Relaxed structures from a DFT study of SiMe3(NMe2) adsorbed on Si(111), with one CH3 on each top Si atom

They can include metastable forms and reference structures, such as a clean host or a free molecule. Learned potentials proposed many of the starting structures, and made any amorphous part.

A slab (C14H51NSi55), relaxed in r2SCAN+rVV10 with the first 27 atoms held:
121
Lattice="11.531 0 0 -5.7655 9.9862 0 0 0 32" pbc="T T F"
H 1.919 1.111 5
H 5.762 1.111 5
H 9.606 1.111 5
H -0.003 4.44 5
H 3.841 4.44 5
H 7.684 4.44 5
H -1.925 7.769 5
H 1.919 7.769 5
H 5.762 7.769 5
Si 1.922 1.11 6.495
Si 5.766 1.11 6.495
Si 9.609 1.11 6.495
Si 0 4.438 6.495
Si 3.844 4.438 6.495
Si 7.687 4.438 6.495
Si -1.922 7.767 6.495
Si 1.922 7.767 6.495
Si 5.766 7.767 6.495
Si 0 0 7.28
Si 3.844 0 7.28
Si 7.687 0 7.28
Si -1.922 3.329 7.28
Si 1.922 3.329 7.28
Si 5.766 3.329 7.28
Si -3.844 6.657 7.28
Si 0 6.657 7.28
Si 3.844 6.657 7.28
Si -0.001 0.001 9.629
Si 3.843 0.001 9.628
Si 7.686 0 9.629
Si -1.922 3.329 9.629
Si 1.922 3.328 9.629
Si 5.765 3.33 9.629
Si -3.844 6.659 9.628
Si -0.001 6.658 9.629
Si 3.843 6.658 9.629
Si 0 2.22 10.415
Si 3.844 2.219 10.414
Si 7.687 2.219 10.415
Si -1.922 5.548 10.415
Si 1.922 5.547 10.413
Si 5.766 5.549 10.412
Si -3.843 8.878 10.413
Si -0.001 8.877 10.414
Si 3.844 8.877 10.414
Si 0.001 2.221 12.765
Si 3.844 2.219 12.763
Si 7.688 2.22 12.765
Si -1.922 5.55 12.765
Si 1.922 5.548 12.761
Si 5.766 5.549 12.76
Si -3.846 8.877 12.762
Si -0.003 8.879 12.764
Si 3.845 8.878 12.764
Si 3.845 4.438 13.548
Si 1.921 7.768 13.546
Si 1.923 1.11 13.556
Si 5.766 1.111 13.557
Si 9.611 1.111 13.556
Si 0.001 4.44 13.556
Si 7.687 4.439 13.553
Si -1.924 7.768 13.557
Si 5.766 7.766 13.554
C 1.924 7.75 15.449
C 1.928 1.115 15.463
C 5.768 1.101 15.465
C 9.608 1.114 15.462
C 0.003 4.439 15.463
C 3.868 4.437 15.45
C 7.674 4.442 15.46
C -1.929 7.764 15.464
C 5.787 7.788 15.458
H 5.167 0.275 15.85
H 2.943 1.002 15.849
H 7.095 3.6 15.844
H 4.876 4.258 15.825
H 7.224 5.361 15.841
H -2.537 6.944 15.85
H 1.267 6.967 15.83
H 2.928 7.557 15.831
H 6.808 7.685 15.831
H 5.392 8.735 15.831
H 1.324 0.297 15.858
H 8.994 0.301 15.852
H 6.781 0.988 15.853
H 10.618 0.991 15.857
H 5.356 2.03 15.863
H 1.523 2.051 15.85
H 9.207 2.053 15.85
H -0.604 3.622 15.855
H 3.215 3.66 15.855
H 1.017 4.32 15.85
H 8.686 4.366 15.863
H -0.397 5.375 15.857
H 3.541 5.398 15.85
H 5.193 6.983 15.895
H -0.918 7.649 15.858
H -2.338 8.698 15.855
H 1.584 8.703 15.859
H 2.184 5.717 17.7
H 3.846 8.681 17.674
H 5.934 4.237 18.075
H 7.08 6.33 18.069
H 4.261 4.13 18.63
H 6.275 7.794 18.634
N 5.089 6.061 18.677
C 3.656 8.613 18.746
C 5.218 4.622 18.812
C 2.164 5.91 18.773
C 6.374 6.722 18.811
H 2.677 9.06 18.938
H 1.265 6.494 18.988
H 2.056 4.951 19.285
Si 3.682 6.841 19.343
H 4.398 9.229 19.258
H 5.581 4.314 19.807
H 6.832 6.576 19.803
C 3.699 6.851 21.219
H 3.712 5.836 21.625
H 2.814 7.352 21.621
H 4.575 7.375 21.608

A slab (C14H51NSi55), relaxed in r2SCAN+rVV10 with the first 27 atoms held:
121
Lattice="11.531 0 0 -5.7655 9.9862 0 0 0 32" pbc="T T F"
H 1.919 1.111 5
H 5.762 1.111 5
H 9.606 1.111 5
H -0.003 4.44 5
H 3.841 4.44 5
H 7.684 4.44 5
H -1.925 7.769 5
H 1.919 7.769 5
H 5.762 7.769 5
Si 1.922 1.11 6.495
Si 5.766 1.11 6.495
Si 9.609 1.11 6.495
Si 0 4.438 6.495
Si 3.844 4.438 6.495
Si 7.687 4.438 6.495
Si -1.922 7.767 6.495
Si 1.922 7.767 6.495
Si 5.766 7.767 6.495
Si 0 0 7.28
Si 3.844 0 7.28
Si 7.687 0 7.28
Si -1.922 3.329 7.28
Si 1.922 3.329 7.28
Si 5.766 3.329 7.28
Si -3.844 6.657 7.28
Si 0 6.657 7.28
Si 3.844 6.657 7.28
Si 3.843 0 9.628
Si 7.687 0.001 9.629
Si 11.528 0.001 9.628
Si 1.921 3.329 9.629
Si 5.765 3.329 9.63
Si 9.608 3.329 9.629
Si -3.845 6.659 9.628
Si 0 6.658 9.629
Si 3.844 6.658 9.63
Si -0.001 2.219 10.414
Si 3.843 2.218 10.414
Si 7.687 2.22 10.418
Si -1.923 5.549 10.41
Si 1.922 5.548 10.414
Si 5.767 5.548 10.415
Si -3.846 8.878 10.412
Si 0.001 8.877 10.414
Si 3.843 8.876 10.417
Si 0 2.218 12.764
Si 3.844 2.216 12.764
Si 7.687 2.218 12.769
Si -1.922 5.546 12.758
Si 1.925 5.548 12.764
Si 5.769 5.547 12.766
Si -3.845 8.876 12.761
Si 0.001 8.876 12.763
Si 3.843 8.875 12.769
Si 0.001 4.439 13.546
Si 3.848 4.436 13.55
Si -1.921 7.765 13.544
Si 1.921 1.109 13.556
Si 5.765 1.107 13.558
Si 9.61 1.108 13.559
Si 7.691 4.438 13.56
Si 1.92 7.765 13.559
Si 5.767 7.766 13.558
C -0.029 4.447 15.448
C -1.946 7.794 15.445
C 1.909 1.117 15.464
C 5.763 1.107 15.466
C 9.609 1.106 15.466
C 3.844 4.424 15.454
C 7.699 4.446 15.469
C 1.917 7.76 15.465
C 5.769 7.764 15.465
H 0.893 1.006 15.846
H 4.477 3.624 15.843
H -1.046 4.287 15.811
H 2.833 4.264 15.832
H -2.966 7.663 15.812
H -1.582 8.756 15.81
H 2.51 0.299 15.864
H 6.352 0.276 15.858
H 10.209 0.283 15.857
H 4.747 1.012 15.855
H 8.595 0.996 15.855
H 6.187 2.035 15.856
H 10.021 2.038 15.859
H 2.313 2.053 15.852
H 8.288 3.615 15.86
H 0.605 3.659 15.86
H 6.685 4.355 15.864
H 0.311 5.403 15.851
H 4.208 5.369 15.859
H 8.129 5.373 15.854
H 6.375 6.944 15.855
H -1.325 7.013 15.889
H 2.553 6.962 15.851
H 0.91 7.604 15.86
H 4.756 7.648 15.855
H 2.291 8.707 15.86
H 6.175 8.698 15.856
H 1.939 5.38 17.634
H -0.642 8.655 17.984
H -0.807 3.654 18.067
H -2.611 7.311 18.155
H 0.906 8.049 18.574
C 1.975 5.454 18.721
N -0.687 6.681 18.702
H -2.521 5.654 18.754
C -0.17 8.038 18.758
C -2.128 6.662 18.893
H 2.526 6.362 18.977
C -0.568 3.78 19.125
H 2.559 4.607 19.093
H 0.101 2.965 19.413
Si 0.258 5.424 19.454
H -1.49 3.659 19.698
H -0.358 8.529 19.727
H -2.436 7.018 19.89
C 0.388 5.673 21.309
H 0.873 6.622 21.551
H 0.975 4.878 21.777
H -0.597 5.675 21.782

A slab (C9H36Si54), relaxed in r2SCAN+rVV10 with the first 27 atoms held:
99
Lattice="11.531 0 0 -5.7655 9.9862 0 0 0 28" pbc="T T F"
H 1.919 1.111 5
H 5.762 1.111 5
H 9.606 1.111 5
H -0.003 4.44 5
H 3.841 4.44 5
H 7.684 4.44 5
H -1.925 7.769 5
H 1.919 7.769 5
H 5.762 7.769 5
Si 1.922 1.11 6.495
Si 5.766 1.11 6.495
Si 9.609 1.11 6.495
Si 0 4.438 6.495
Si 3.844 4.438 6.495
Si 7.687 4.438 6.495
Si -1.922 7.767 6.495
Si 1.922 7.767 6.495
Si 5.766 7.767 6.495
Si 0 0 7.28
Si 3.844 0 7.28
Si 7.687 0 7.28
Si -1.922 3.329 7.28
Si 1.922 3.329 7.28
Si 5.766 3.329 7.28
Si -3.844 6.657 7.28
Si 0 6.657 7.28
Si 3.844 6.657 7.28
Si -0.001 0 9.629
Si 3.843 0 9.629
Si 7.686 0 9.629
Si -1.923 3.329 9.629
Si 1.921 3.329 9.629
Si 5.765 3.329 9.629
Si -3.844 6.657 9.629
Si -0.001 6.657 9.629
Si 3.843 6.657 9.629
Si 0 2.219 10.414
Si 3.843 2.219 10.414
Si 7.687 2.219 10.414
Si -1.922 5.547 10.414
Si 1.921 5.547 10.415
Si 5.765 5.548 10.414
Si -3.844 8.876 10.414
Si 0 8.876 10.414
Si 3.843 8.876 10.414
Si 0 2.219 12.764
Si 3.843 2.219 12.764
Si 7.688 2.219 12.764
Si -1.922 5.548 12.764
Si 1.922 5.548 12.764
Si 5.765 5.547 12.764
Si -3.844 8.876 12.764
Si 0 8.877 12.764
Si 3.844 8.876 12.764
Si 1.922 1.109 13.555
Si 5.766 1.11 13.555
Si 9.61 1.109 13.555
Si 0 4.438 13.555
Si 3.843 4.438 13.555
Si 7.688 4.438 13.555
Si -1.921 7.767 13.555
Si 1.922 7.767 13.555
Si 5.766 7.766 13.555
C 1.92 1.105 15.461
C 5.765 1.109 15.461
C 9.609 1.106 15.461
C -0.001 4.435 15.461
C 3.841 4.435 15.462
C 7.688 4.435 15.461
C -1.921 7.764 15.461
C 1.921 7.766 15.462
C 5.764 7.761 15.461
H 1.316 0.283 15.849
H 9.002 0.286 15.849
H -0.607 3.615 15.85
H 5.159 6.941 15.849
H 5.159 0.29 15.851
H 2.933 0.991 15.853
H 6.777 0.995 15.852
H 10.621 0.989 15.852
H 1.511 2.037 15.854
H 5.357 2.043 15.851
H 9.203 2.04 15.853
H 3.241 3.611 15.85
H 7.08 3.617 15.85
H 1.012 4.319 15.852
H 4.854 4.327 15.854
H 8.7 4.316 15.851
H -0.407 5.368 15.853
H 3.427 5.366 15.853
H 7.284 5.37 15.853
H -2.527 6.944 15.851
H 1.318 6.944 15.851
H -0.909 7.649 15.852
H 6.777 7.646 15.853
H 2.933 7.656 15.853
H -2.329 8.698 15.853
H 1.509 8.698 15.852
H 5.357 8.694 15.854
